K2CdCl2Br2 (I4/mmm)

This crystal was derived from Rb2CdCl2Br2 (I4/mmm; itself a constructed crystal) by replacing Rb by K.

We optimised the atoms and lattice with plane-wave r2SCAN, keeping the symmetry. For comparison we relaxed it with the hybrid HSE06 and PBEsol.

Computing times, on virtual CPUs of a shared Intel Xeon server
Method | k-points | One run
r2SCAN | 5×5×5 | 59 s on 1 CPU
PBEsol | 5×5×5 | 34 s on 1 CPU
PBE0 | 3×3×3 | 69 s on 1 CPU
HSE06 | 3×3×3 | 72 s on 1 CPU
One run is the wall time to compute the 7-atom cell from scratch, at fixed geometry with those k-points, plus any analysis of its bands, orbitals and charges, which differs between methods. Semilocal runs correct the energies, forces and stresses of PBE0 and HSE06 for a coarse k-mesh, and a single run's time leaves them out.

A machine-learned potential finds that this structure, once disturbed, distorts and gains at least 9 meV per atom. The formation energy's elemental references include the Br2 molecule. The HSE06 k-mesh is coarse, which can put its gap about 0.05 eV off.

Property | Method and value
Band gap (eV) | r2SCAN gives 3.45, HSE06 gives 4.06, PBEsol gives 2.83
Formation energy (eV/atom) | r2SCAN gives −1.787, HSE06 gives −1.642, PBEsol gives −1.560
Volume per atom (Å³) | r2SCAN gives 31.73, HSE06 gives 32.42, PBEsol gives 31.01
Bulk modulus (GPa) | HSE06 gives 19, PBEsol gives 21
Harmonic-mean electron mass (m_e) | r2SCAN gives 0.469, HSE06 gives 0.437, PBEsol gives 0.442
Mean electronic permittivity | r2SCAN gives 2.82, PBEsol gives 3.09

In r2SCAN the gap is indirect; the valence edge is mainly Br p.

At 0 K, r2SCAN finds no imaginary vibration at the zone centre, though the machine-learned potential PET-OMat-S+D3(BJ) finds it unstable, with imaginary vibration in a supercell of 56 atoms (down to 45i cm⁻¹).

The crystal is tetragonal, I4/mmm (No. 139), with a = 5.203 Å, c = 16.410 Å. Its sites are Cl 4c (0, 1/2, 0); Br 4e (0, 0, 0.1666); K 4e (0, 0, 0.3659); Cd 2a (0, 0, 0). Cd has 2 Br at 2.73 and 4 Cl at 2.60 Å.